Relaxed structures from a DFT study of interstitial H in amorphous In-Ga-Zn oxide (In:Ga:Zn = 10:1:1)

They can include metastable forms and reference structures, such as a clean host or a free molecule. Learned potentials proposed many of the starting structures, and made any amorphous part.

A periodic cell (Ga6HIn60O105Zn6, charge +1), relaxed in r2SCAN:
178
Lattice="13.3438 0 0 0 13.3438 0 0 0 13.3438" pbc="T T T"
In 8.284 7.057 0.141
O 6.003 0.923 0.217
O 3.316 1.668 0.173
In 11.898 1.514 0.323
O 4.201 5.949 0.301
O 6.48 9.165 0.344
O 0.396 2.587 0.36
O 9.297 9.003 0.484
Ga 11.161 9.312 0.464
In 3.388 3.875 0.566
O 6.947 5.483 0.551
O 4.102 11.795 0.736
O 8.082 12.136 0.69
O 1.192 10.681 0.813
O 11.464 11.128 0.867
O 12.851 5.138 1.133
In 6.647 2.921 1.177
O 10.673 2.912 1.301
Ga 1.733 8.948 1.267
In 5.209 10.235 1.603
In 11.116 6.075 1.687
O 11.702 8.127 1.732
O 3.524 8.989 1.668
In 9.945 12.497 1.698
In 4.736 0.189 1.798
Zn 0.267 3.573 1.974
In 5.34 5.839 2.034
O 11.956 0.184 2.147
O 4.998 3.766 2.09
In 13.216 11.74 2.076
O 9.046 6.877 2.203
O 2.153 4.193 2.318
In 9.265 8.859 2.802
O 6.274 1.324 2.877
O 1.306 8.133 2.902
O 5.837 11.893 2.912
O 3.211 0.955 3.008
O 7.875 3.579 3.042
O 9.372 10.907 2.994
O 9.143 0.52 3.057
In 9.713 2.538 3.065
O 10.502 4.79 3.332
In 1.682 6 3.41
O 3.8 6.438 3.358
O 6.621 6.229 3.611
O 5.441 9.094 3.619
O 12.532 10.404 3.558
O 0.2 2.738 3.705
In 8.569 5.488 3.801
In 12.704 8.292 3.773
In 3.282 8.711 3.764
O 0.696 12.719 3.8
In 2.538 2.816 3.916
O 13 6.135 3.906
In 7.419 13.072 3.862
In 12.451 0.84 4.197
O 3.16 10.772 4.226
O 10.688 8.352 4.327
In 6.309 2.804 4.385
Zn 10.629 10.843 4.422
In 12.19 4.241 4.479
Ga 6.461 7.838 4.483
In 2.724 12.913 4.46
O 8.058 8.685 4.64
O 10.97 2.391 4.754
O 4.415 3.525 4.849
In 5.286 10.93 4.763
O 1.99 4.766 5.231
O 11.534 12.4 5.189
In 4.009 5.719 5.388
O 2.743 7.486 5.364
In 0.062 11.243 5.386
O 7.168 1.121 5.556
O 7.114 11.721 5.568
O 2.517 1.61 5.654
O 0.209 9.097 5.734
O 4.437 12.664 5.733
O 8.91 6.26 5.758
Ga 9.509 8.187 5.763
O 7.422 3.854 5.942
O 5.713 7.102 6.006
O 9.861 10.233 6.168
O 12.926 1.137 6.271
O 1.703 12.241 6.299
O 4.731 9.92 6.544
O 12.265 4.433 6.552
In 3.837 2.836 6.84
Zn 0.819 5.173 6.768
In 6.993 5.641 6.922
In 8.289 2.174 7.02
In 11.4 2.23 7.043
In 1.847 8.254 6.982
In 5.964 13.249 7.026
O 9.874 0.722 7.232
In 1.313 0.798 7.213
O 4.614 4.812 7.205
O 10.531 7.7 7.237
In 8.05 10.641 7.186
In 3.351 11.313 7.204
In 10.755 12.17 7.174
In 10.489 5.581 7.354
In 12.226 8.799 7.39
O 12.506 11.009 7.423
O 5.493 1.872 7.622
O 0.238 7.046 7.586
O 9.918 3.52 7.842
In 5.407 8.463 7.823
O 7.54 8.757 7.887
O 1.969 10.011 8.218
O 3.438 7.692 8.264
O 2.589 1.995 8.399
O 7.029 12.03 8.404
O 1.87 5.018 8.489
O 8.559 5.699 8.46
O 4.362 12.557 8.524
O 6.104 6.577 8.726
O 9.663 11.126 8.728
O 7.748 2.51 9.03
In 3.939 5.816 9.002
O 1.198 12.949 9.033
O 12.213 1.884 9.055
O 11.541 5.55 9.188
In 0.308 11.004 9.273
Ga 8.529 4.109 9.445
In 5.726 2.712 9.528
In 0.248 6.104 9.531
O 12.47 9.134 9.481
In 7.937 7.475 9.552
O 4.915 9.607 9.612
H 6.455 5.343 9.698
In 3.102 0.272 9.865
In 2.106 3.41 9.991
In 11.543 3.579 10.003
O 4.104 3.971 9.972
In 2.917 9.088 9.983
Zn 8.568 12.104 9.97
In 5.659 11.691 10.134
In 10.581 9.769 10.204
O 12.101 12.126 10.244
O 6.766 4.598 10.298
In 13.177 0.619 10.386
O 0.22 4.12 10.46
O 1.667 7.409 10.497
O 9.711 7.911 10.472
O 4.826 1.244 10.647
O 9.681 4.379 10.812
O 1.712 1.533 10.967
Zn 10.721 6.348 11.025
O 4.465 6.703 10.988
O 1.347 10.265 11.035
O 7.318 13.068 10.97
O 6.933 10.25 11.109
O 3.757 12.058 11.134
O 12.606 6.484 11.526
O 9.637 11.121 11.52
O 7.164 7.198 11.616
In 0.141 8.481 11.589
In 5.601 8.695 11.644
O 11.62 3.065 12.071
In 5.764 5.406 12.094
O 3.595 9.076 12.106
O 11.796 9.546 12.113
In 11.485 11.981 12.232
In 2.792 6.797 12.327
Ga 4.791 1.659 12.39
O 2.12 4.705 12.372
O 13.146 0.117 12.509
In 13.335 4.556 12.542
In 2.777 11.009 12.629
O 5.249 3.442 12.681
In 8.01 0.453 12.758
In 8.041 10.465 12.84
Zn 1.538 1.292 12.904
In 9.78 3.763 12.888
O 10.262 0.226 13.079
O 8.159 2.526 13.149
O 10.041 5.863 13.121
O 1.232 7.825 13.287

A periodic cell (Ga6HIn60O105Zn6, charge +1), relaxed in HSE06:
178
Lattice="13.3438 0 0 0 13.3438 0 0 0 13.3438" pbc="T T T"
In 8.299 7.062 0.122
O 5.98 0.941 0.23
O 3.296 1.725 0.155
In 11.885 1.518 0.326
O 4.21 5.971 0.312
O 6.466 9.213 0.343
O 0.366 2.587 0.368
O 6.942 5.54 0.535
O 9.289 8.997 0.458
Ga 11.153 9.321 0.452
In 3.398 3.904 0.574
O 4.11 11.796 0.742
O 8.094 12.147 0.678
O 1.216 10.699 0.829
O 11.476 11.135 0.841
O 12.832 5.138 1.133
In 6.636 2.899 1.196
O 10.639 2.888 1.298
Ga 1.745 8.961 1.28
In 5.206 10.246 1.62
In 11.11 6.076 1.668
O 11.667 8.134 1.735
O 3.531 9.004 1.692
In 9.945 12.495 1.698
In 4.748 0.176 1.811
Zn 0.289 3.584 1.971
In 5.346 5.85 2.034
O 5.015 3.788 2.076
In 13.213 11.734 2.084
O 11.956 0.171 2.154
O 9.065 6.874 2.186
O 2.17 4.189 2.338
In 9.31 8.836 2.791
O 6.269 1.336 2.898
O 1.32 8.123 2.904
O 5.84 11.9 2.929
O 3.226 0.932 3.012
O 9.437 10.87 2.956
O 9.123 0.499 3.062
In 9.709 2.513 3.065
O 7.887 3.571 3.07
O 10.513 4.802 3.32
In 1.699 5.992 3.427
O 3.81 6.434 3.376
O 6.646 6.244 3.58
O 5.447 9.1 3.64
O 12.573 10.389 3.558
O 0.198 2.747 3.705
In 8.583 5.492 3.779
In 12.725 8.281 3.775
In 3.292 8.71 3.773
O 0.697 12.716 3.804
In 2.549 2.8 3.91
O 13.025 6.132 3.916
In 7.399 13.093 3.89
In 12.463 0.838 4.201
O 3.183 10.769 4.225
O 10.718 8.386 4.336
In 6.316 2.811 4.407
Zn 10.642 10.817 4.427
In 12.183 4.239 4.466
Ga 6.477 7.833 4.474
In 2.728 12.892 4.454
O 8.087 8.655 4.611
O 10.977 2.38 4.729
O 4.418 3.51 4.843
In 5.289 10.927 4.779
O 2.002 4.779 5.237
O 11.549 12.381 5.196
In 4.005 5.721 5.398
O 2.771 7.507 5.381
In 0.06 11.23 5.391
O 7.157 1.125 5.582
O 2.517 1.601 5.638
O 7.108 11.722 5.574
O 8.918 6.246 5.742
Ga 9.525 8.178 5.749
O 0.212 9.09 5.747
O 4.431 12.65 5.748
O 7.391 3.845 5.974
O 5.736 7.087 5.996
O 9.828 10.239 6.176
O 12.932 1.159 6.271
O 1.707 12.219 6.29
O 12.252 4.443 6.529
O 4.74 9.922 6.563
In 3.826 2.832 6.822
Zn 0.805 5.176 6.761
In 7.025 5.652 6.909
In 8.303 2.174 7.019
In 1.852 8.247 6.991
In 5.944 13.25 7.039
In 11.399 2.219 7.052
O 9.885 0.71 7.219
In 1.317 0.77 7.185
O 4.559 4.804 7.199
O 10.56 7.678 7.203
In 8.035 10.644 7.205
In 3.352 11.301 7.208
In 10.745 12.146 7.164
In 10.499 5.567 7.36
In 12.238 8.786 7.398
O 12.499 10.998 7.423
O 5.442 1.85 7.636
O 0.25 7.056 7.611
O 9.911 3.51 7.799
In 5.398 8.45 7.827
O 7.518 8.77 7.909
O 1.979 9.999 8.219
O 3.44 7.678 8.273
O 2.566 1.977 8.363
O 7.008 12.034 8.406
O 1.844 5.016 8.49
O 8.568 5.694 8.46
O 4.344 12.54 8.535
O 6.109 6.562 8.703
O 9.656 11.128 8.732
O 7.716 2.53 8.999
In 3.937 5.804 9.002
O 1.195 12.939 9.018
O 12.189 1.889 9.077
O 11.554 5.522 9.189
In 0.311 10.991 9.271
Ga 8.512 4.107 9.445
In 5.702 2.711 9.517
In 0.258 6.098 9.545
In 7.93 7.468 9.543
O 12.46 9.145 9.475
O 4.913 9.589 9.624
H 6.447 5.336 9.696
In 3.099 0.264 9.864
In 2.081 3.382 9.916
O 4.069 3.953 9.944
In 11.559 3.579 10.037
In 2.92 9.074 9.988
Zn 8.562 12.102 9.984
In 5.648 11.691 10.136
In 10.584 9.769 10.211
O 6.751 4.6 10.299
O 12.116 12.107 10.254
In 13.173 0.601 10.362
O 9.713 7.909 10.428
O 0.239 4.118 10.484
O 1.668 7.411 10.507
O 4.804 1.265 10.657
O 9.675 4.338 10.8
O 1.701 1.526 10.93
Zn 10.731 6.359 11.006
O 4.456 6.682 10.991
O 1.361 10.256 11.025
O 7.322 13.088 10.977
O 6.912 10.291 11.131
O 3.757 12.067 11.143
O 12.614 6.488 11.516
O 9.643 11.112 11.523
O 7.162 7.236 11.601
In 0.153 8.485 11.594
In 5.607 8.72 11.651
O 11.614 3.099 12.095
In 5.763 5.425 12.102
O 3.609 9.081 12.104
O 11.797 9.516 12.106
In 11.47 12.005 12.226
In 2.795 6.799 12.337
Ga 4.778 1.694 12.396
O 13.106 0.151 12.475
O 2.098 4.751 12.453
In 13.336 4.569 12.555
In 2.797 11.002 12.63
O 5.254 3.467 12.684
In 7.995 0.461 12.763
In 8.036 10.477 12.846
Zn 1.523 1.349 12.868
In 9.767 3.756 12.887
O 10.254 0.23 13.087
O 10.029 5.851 13.109
O 8.148 2.525 13.176
O 1.253 7.859 13.283

A periodic cell (Ga6HIn60O105Zn6, charge -1), relaxed in r2SCAN:
178
Lattice="13.3438 0 0 0 13.3438 0 0 0 13.3438" pbc="T T T"
In 8.317 6.951 0.126
O 5.992 0.916 0.19
O 3.307 1.633 0.226
In 11.918 1.527 0.313
O 4.152 5.94 0.342
O 0.419 2.578 0.391
O 6.475 9.197 0.381
O 6.898 5.452 0.53
O 9.306 8.938 0.454
Ga 11.165 9.284 0.471
In 3.357 3.885 0.611
O 8.086 12.124 0.671
O 1.22 10.69 0.801
O 4.076 11.808 0.778
O 11.463 11.108 0.886
In 6.654 3.014 1.098
O 12.893 5.179 1.138
O 10.698 2.947 1.209
Ga 1.771 8.961 1.27
In 5.223 10.267 1.631
In 11.072 5.977 1.675
O 11.681 8.069 1.724
O 3.554 8.996 1.701
In 9.934 12.474 1.702
In 4.715 0.22 1.782
Zn 0.271 3.601 1.975
In 5.346 5.886 2.029
O 11.974 0.176 2.118
In 13.239 11.744 2.054
O 5.079 3.792 2.222
O 9.05 6.817 2.218
O 2.167 4.198 2.348
O 6.255 1.307 2.84
In 9.235 8.791 2.798
O 7.906 3.554 2.896
O 1.34 8.129 2.901
O 9.389 10.838 2.949
O 5.836 11.902 2.935
In 9.74 2.534 2.956
O 9.15 0.507 3.058
O 3.229 0.985 3.055
O 10.499 4.731 3.333
In 1.699 6.01 3.436
O 3.814 6.442 3.389
O 12.628 10.383 3.515
O 6.662 6.287 3.554
O 0.22 2.749 3.708
In 12.719 8.277 3.73
O 5.468 9.08 3.69
In 3.314 8.707 3.795
O 0.732 12.726 3.775
In 8.528 5.381 3.908
O 13.011 6.139 3.919
In 7.389 13.154 3.88
In 2.493 2.822 3.969
In 12.461 0.823 4.145
In 6.215 2.915 4.178
O 10.73 8.519 4.342
O 3.179 10.764 4.279
Zn 10.653 10.754 4.384
In 12.178 4.241 4.493
In 2.745 12.92 4.484
Ga 6.483 7.8 4.561
O 10.992 2.348 4.668
O 8.079 8.667 4.697
In 5.326 10.935 4.786
O 4.368 3.518 4.909
O 11.543 12.359 5.097
O 2.01 4.78 5.241
In 4.03 5.71 5.425
O 2.761 7.483 5.394
In 0.083 11.244 5.36
O 7.083 1.257 5.536
O 7.441 4.087 5.561
O 7.136 11.801 5.583
O 2.496 1.592 5.691
O 9.213 6.274 5.673
O 0.228 9.101 5.734
Ga 9.563 8.164 5.768
O 4.457 12.667 5.753
O 5.753 6.995 6.056
O 12.918 1.045 6.226
O 9.856 10.305 6.18
O 1.711 12.239 6.31
O 12.37 4.433 6.545
O 4.79 9.919 6.567
In 8.34 2.386 6.778
Zn 0.853 5.15 6.795
In 3.849 2.78 6.873
In 11.425 2.186 6.971
In 1.838 8.238 7.004
In 5.998 13.282 7.033
In 10.734 12.203 7.076
O 9.822 0.745 7.159
In 1.279 0.793 7.241
In 6.838 5.348 7.18
In 8.058 10.657 7.202
In 3.371 11.296 7.194
O 4.622 4.766 7.267
In 10.482 5.598 7.313
O 10.542 7.772 7.3
In 12.235 8.851 7.384
O 12.509 11.058 7.403
O 9.967 3.533 7.45
O 0.209 7.067 7.613
O 5.379 1.767 7.784
In 5.44 8.438 7.839
O 7.538 8.808 7.944
O 1.981 10.007 8.216
O 7.378 3.425 8.343
O 3.442 7.7 8.276
O 2.538 2.031 8.417
O 7.02 12.039 8.411
O 1.893 5.062 8.501
O 8.593 5.769 8.454
O 4.346 12.524 8.541
O 9.679 11.238 8.713
O 6.076 6.608 8.797
O 12.346 1.85 8.962
O 1.231 12.951 9.05
In 3.982 5.854 9.062
O 11.468 5.47 9.194
In 0.333 11.021 9.252
In 0.211 6.107 9.525
O 12.495 9.184 9.479
In 5.754 2.841 9.577
In 7.946 7.466 9.579
O 4.913 9.614 9.635
Ga 8.409 4.335 9.708
In 3.143 0.328 9.847
In 11.533 3.48 9.946
Zn 8.574 12.194 9.947
In 2.099 3.45 10.009
In 2.926 9.081 9.996
O 4.084 4.043 10.07
In 5.651 11.703 10.132
In 10.605 9.902 10.156
O 12.122 12.113 10.267
In 13.206 0.609 10.39
O 0.204 4.15 10.43
O 9.702 8.101 10.439
O 9.552 3.165 10.521
O 1.653 7.416 10.509
O 4.817 1.339 10.651
O 6.876 4.219 10.746
H 9.203 5.611 10.852
Zn 10.676 6.464 10.905
O 7.316 13.182 10.899
O 1.722 1.555 10.982
O 4.442 6.757 11.047
O 1.369 10.293 11.024
O 6.886 10.322 11.171
O 3.783 12.151 11.181
O 12.542 6.551 11.475
O 9.623 11.188 11.519
In 0.136 8.522 11.572
O 7.154 7.242 11.651
In 5.597 8.72 11.684
In 5.754 5.387 12.029
O 11.714 3.138 12.058
O 3.589 9.117 12.133
O 11.803 9.591 12.125
In 11.49 11.98 12.258
Ga 4.763 1.669 12.406
O 2.078 4.714 12.395
In 2.765 6.794 12.352
O 13.163 0.116 12.511
In 13.295 4.585 12.527
In 2.789 11.049 12.621
In 7.994 0.437 12.74
In 9.752 3.656 12.669
O 5.139 3.454 12.803
In 8.074 10.427 12.848
Zn 1.544 1.286 12.914
O 10.283 0.227 13.094
O 8.194 2.455 13.22
O 10.022 5.706 13.154
O 1.22 7.859 13.288

A periodic cell (Ga6HIn60O105Zn6, charge -1), relaxed in HSE06:
178
Lattice="13.3438 0 0 0 13.3438 0 0 0 13.3438" pbc="T T T"
In 8.331 6.952 0.114
O 5.971 0.95 0.216
O 3.28 1.7 0.207
In 11.908 1.52 0.312
O 0.383 2.577 0.395
O 4.161 5.961 0.367
O 9.297 8.934 0.429
O 6.46 9.244 0.38
O 6.899 5.486 0.529
Ga 11.154 9.294 0.46
In 3.361 3.917 0.615
O 8.093 12.132 0.659
O 1.248 10.711 0.82
O 4.092 11.82 0.777
O 11.476 11.115 0.864
In 6.658 3.027 1.098
O 12.865 5.177 1.131
O 10.656 2.896 1.199
Ga 1.786 8.977 1.285
In 5.22 10.284 1.645
In 11.062 5.978 1.664
O 11.642 8.081 1.734
O 3.565 9.014 1.726
In 9.932 12.47 1.696
In 4.735 0.212 1.804
Zn 0.296 3.617 1.965
In 5.352 5.886 2.043
O 11.982 0.164 2.124
In 13.239 11.739 2.064
O 5.11 3.801 2.228
O 9.06 6.819 2.212
O 2.187 4.198 2.365
In 9.292 8.77 2.796
O 6.247 1.3 2.882
O 7.92 3.533 2.906
O 1.357 8.122 2.904
O 9.442 10.805 2.914
In 9.741 2.502 2.96
O 5.84 11.897 2.952
O 9.133 0.48 3.062
O 3.238 0.964 3.054
O 10.509 4.718 3.303
O 3.824 6.438 3.409
In 1.715 6.006 3.453
O 6.685 6.284 3.542
O 12.665 10.373 3.516
O 0.227 2.765 3.703
In 12.739 8.273 3.729
O 5.481 9.074 3.721
In 3.331 8.704 3.806
O 0.739 12.723 3.779
In 8.541 5.366 3.887
O 13.032 6.138 3.913
In 7.378 13.163 3.914
In 2.499 2.808 3.963
In 12.484 0.824 4.147
In 6.218 2.924 4.181
O 3.209 10.764 4.256
O 10.765 8.546 4.356
Zn 10.652 10.763 4.394
In 12.169 4.239 4.478
In 2.756 12.895 4.473
O 11.007 2.332 4.642
Ga 6.501 7.784 4.563
O 8.116 8.618 4.687
In 5.327 10.927 4.803
O 4.369 3.51 4.906
O 11.575 12.357 5.109
O 2.024 4.794 5.248
In 4.025 5.713 5.438
O 2.781 7.501 5.41
In 0.082 11.23 5.364
O 7.086 1.253 5.57
O 7.425 4.084 5.569
O 9.299 6.226 5.623
O 7.122 11.795 5.592
O 2.512 1.577 5.671
Ga 9.594 8.104 5.736
O 0.232 9.097 5.749
O 4.452 12.651 5.773
O 5.766 6.975 6.053
O 12.945 1.097 6.22
O 9.832 10.361 6.182
O 1.72 12.212 6.296
O 12.352 4.461 6.514
O 4.771 9.911 6.579
In 8.335 2.387 6.788
Zn 0.833 5.16 6.778
In 3.857 2.765 6.853
In 11.416 2.156 6.98
In 1.846 8.239 7.014
In 5.987 13.278 7.044
In 10.725 12.178 7.075
O 9.836 0.725 7.154
In 1.299 0.76 7.207
In 6.803 5.321 7.19
In 8.053 10.654 7.222
In 3.373 11.291 7.209
O 4.606 4.756 7.267
In 10.486 5.573 7.305
O 10.556 7.762 7.272
O 9.968 3.512 7.415
In 12.243 8.839 7.393
O 12.506 11.046 7.406
O 0.223 7.086 7.637
O 5.359 1.756 7.794
In 5.426 8.432 7.846
O 7.506 8.823 7.966
O 1.991 9.999 8.222
O 3.439 7.684 8.29
O 2.531 2.006 8.375
O 7.366 3.404 8.351
O 8.574 5.755 8.423
O 7.003 12.037 8.413
O 1.865 5.06 8.487
O 4.333 12.516 8.557
O 9.672 11.234 8.727
O 6.066 6.604 8.79
O 12.31 1.858 8.987
O 1.227 12.943 9.031
In 3.982 5.848 9.077
O 11.477 5.453 9.179
In 0.337 11.009 9.252
In 0.222 6.107 9.531
O 12.488 9.194 9.476
In 5.722 2.845 9.575
In 7.94 7.451 9.562
O 4.905 9.601 9.647
Ga 8.384 4.342 9.707
In 3.141 0.323 9.854
In 2.063 3.421 9.914
In 11.533 3.49 9.972
O 4.031 4.023 10.035
In 2.925 9.07 10.007
Zn 8.565 12.185 9.966
In 5.64 11.695 10.133
In 10.61 9.908 10.159
O 12.134 12.094 10.273
In 13.197 0.592 10.361
O 0.218 4.155 10.445
O 9.698 8.112 10.375
O 9.548 3.209 10.53
O 1.657 7.415 10.524
O 4.796 1.359 10.669
O 6.83 4.248 10.714
H 9.162 5.655 10.844
Zn 10.681 6.488 10.844
O 1.706 1.552 10.936
O 7.313 13.18 10.919
O 1.38 10.283 11.019
O 4.434 6.736 11.065
O 6.87 10.346 11.187
O 3.778 12.152 11.183
O 12.543 6.558 11.453
O 9.63 11.175 11.528
O 7.152 7.271 11.649
In 0.145 8.522 11.576
In 5.604 8.739 11.694
In 5.767 5.41 12.045
O 11.704 3.171 12.069
O 3.604 9.124 12.136
O 11.807 9.568 12.122
In 11.48 11.997 12.252
Ga 4.75 1.708 12.421
In 2.767 6.795 12.372
O 13.127 0.148 12.47
In 13.287 4.601 12.531
O 2.05 4.765 12.48
In 2.811 11.044 12.626
In 9.747 3.651 12.681
In 7.971 0.445 12.75
O 5.144 3.487 12.814
Zn 1.528 1.35 12.871
In 8.066 10.436 12.852
O 10.277 0.222 13.102
O 8.167 2.465 13.197
O 10.002 5.688 13.166
O 1.24 7.894 13.288

A periodic cell (Ga6HIn60O105Zn6, charge -1), relaxed in r2SCAN:
178
Lattice="13.3438 0 0 0 13.3438 0 0 0 13.3438" pbc="T T T"
O 8.315 2.457 0.015
In 8.227 7.158 0.1
O 6.03 0.909 0.201
O 3.337 1.619 0.183
In 11.928 1.516 0.313
O 0.454 2.625 0.326
O 4.158 5.917 0.288
O 6.518 9.134 0.341
Ga 11.162 9.268 0.439
O 6.917 5.557 0.477
O 9.291 9.061 0.484
In 3.366 3.858 0.582
O 4.14 11.772 0.724
O 8.13 12.153 0.709
O 1.232 10.667 0.799
O 11.489 11.077 0.848
In 6.664 2.903 1.19
O 12.834 5.209 1.167
Ga 1.767 8.929 1.25
H 9.594 4.468 1.258
In 10.984 6.02 1.597
In 5.24 10.214 1.6
O 11.633 8.089 1.744
O 3.554 8.965 1.652
In 10.001 12.482 1.732
In 4.743 0.18 1.778
O 11.373 2.753 1.842
Zn 0.024 3.489 2.001
In 5.343 5.858 1.982
O 5.042 3.781 2.131
In 13.251 11.683 2.083
O 12 0.051 2.154
O 8.999 6.882 2.178
O 2.088 4.146 2.284
In 9.293 8.846 2.783
O 6.265 1.319 2.865
O 1.317 8.109 2.873
O 5.877 11.893 2.892
O 9.169 0.554 3.04
O 3.226 0.945 3.002
O 9.405 10.896 3.003
In 9.773 2.584 3.067
O 7.902 3.555 3.056
O 3.785 6.429 3.325
In 1.677 5.952 3.35
O 10.507 4.865 3.457
O 12.588 10.343 3.547
O 6.612 6.237 3.568
O 5.453 9.099 3.6
O 0.258 2.713 3.801
In 8.545 5.479 3.831
In 12.706 8.233 3.758
In 3.291 8.703 3.75
O 0.718 12.7 3.815
In 7.445 13.108 3.849
In 2.5 2.804 3.904
O 13.061 6.13 4.01
In 12.438 0.836 4.169
O 3.199 10.779 4.169
In 6.274 2.833 4.346
O 10.697 8.398 4.352
Zn 10.661 10.749 4.431
In 12.203 4.233 4.521
Ga 6.479 7.836 4.457
In 2.742 12.905 4.455
O 8.062 8.706 4.609
In 5.319 10.945 4.74
O 10.993 2.38 4.815
O 4.381 3.515 4.844
O 11.536 12.353 5.129
O 2.023 4.776 5.238
In 4.014 5.729 5.361
O 2.787 7.518 5.372
In 0.081 11.229 5.372
O 7.16 1.164 5.541
O 2.516 1.589 5.649
O 7.14 11.756 5.555
O 0.228 9.086 5.739
O 4.461 12.665 5.724
O 8.843 6.306 5.78
Ga 9.483 8.189 5.777
O 7.397 3.913 5.858
O 5.704 7.106 5.96
O 9.87 10.209 6.196
O 12.88 0.989 6.324
O 1.733 12.212 6.298
O 4.751 9.939 6.512
O 12.34 4.425 6.595
In 3.792 2.869 6.84
Zn 0.848 5.174 6.772
In 8.357 2.253 6.924
In 6.956 5.634 6.945
In 1.853 8.238 6.99
In 5.976 13.309 7.013
In 11.443 2.229 7.054
In 10.792 12.213 7.121
O 9.879 0.724 7.207
In 1.325 0.775 7.192
O 4.623 4.824 7.19
O 10.561 7.661 7.205
In 8.066 10.69 7.188
In 3.384 11.314 7.208
In 10.474 5.562 7.39
In 12.225 8.794 7.374
O 12.516 11.019 7.403
O 5.403 1.876 7.64
O 0.237 7.053 7.607
O 9.951 3.529 7.663
In 5.421 8.487 7.783
O 7.563 8.8 7.849
O 1.992 10.014 8.211
O 3.451 7.693 8.262
O 2.529 2.027 8.393
O 7.023 12.079 8.401
O 1.866 5.032 8.509
O 8.533 5.651 8.484
O 4.358 12.584 8.519
O 6.088 6.662 8.661
O 9.676 11.226 8.703
O 7.742 2.539 8.883
In 4.037 5.826 9.012
O 1.202 12.952 9.027
O 12.123 1.882 9.133
In 0.329 11.002 9.248
O 11.495 5.56 9.252
In 5.735 2.741 9.53
In 0.242 6.088 9.535
In 7.91 7.445 9.508
O 12.479 9.161 9.458
Ga 8.32 4.14 9.569
O 4.929 9.648 9.582
In 3.105 0.317 9.847
Zn 8.592 12.219 9.93
In 2.085 3.449 10.021
O 4.073 3.983 9.982
In 2.943 9.083 9.965
In 11.486 3.585 10.095
In 5.657 11.751 10.13
In 10.589 9.857 10.15
O 9.711 8.008 10.305
O 12.121 12.097 10.256
In 13.183 0.611 10.373
O 0.17 4.097 10.495
O 6.742 4.356 10.484
O 1.686 7.427 10.477
O 4.832 1.253 10.644
O 9.618 4.233 10.808
O 1.71 1.541 10.958
Zn 10.77 6.544 11.012
O 4.474 6.735 10.986
O 1.367 10.282 11.021
O 7.363 13.156 10.962
O 3.752 12.104 11.131
O 6.87 10.352 11.168
O 12.671 6.519 11.504
O 7.167 7.26 11.545
O 9.639 11.17 11.501
In 0.169 8.509 11.565
In 5.61 8.717 11.613
In 5.774 5.369 12.003
O 3.614 9.101 12.09
O 11.783 9.516 12.083
O 11.543 3.193 12.244
In 11.504 11.97 12.248
O 2.124 4.691 12.325
In 2.793 6.779 12.295
Ga 4.809 1.658 12.39
O 13.157 0.128 12.492
In 0.003 4.586 12.59
In 2.8 11.02 12.612
In 8.06 0.466 12.777
O 5.22 3.43 12.759
In 8.059 10.508 12.836
Zn 1.558 1.302 12.894
In 9.683 3.982 12.889
O 10.043 6.202 12.86
O 10.31 0.23 13.1
O 1.251 7.828 13.263
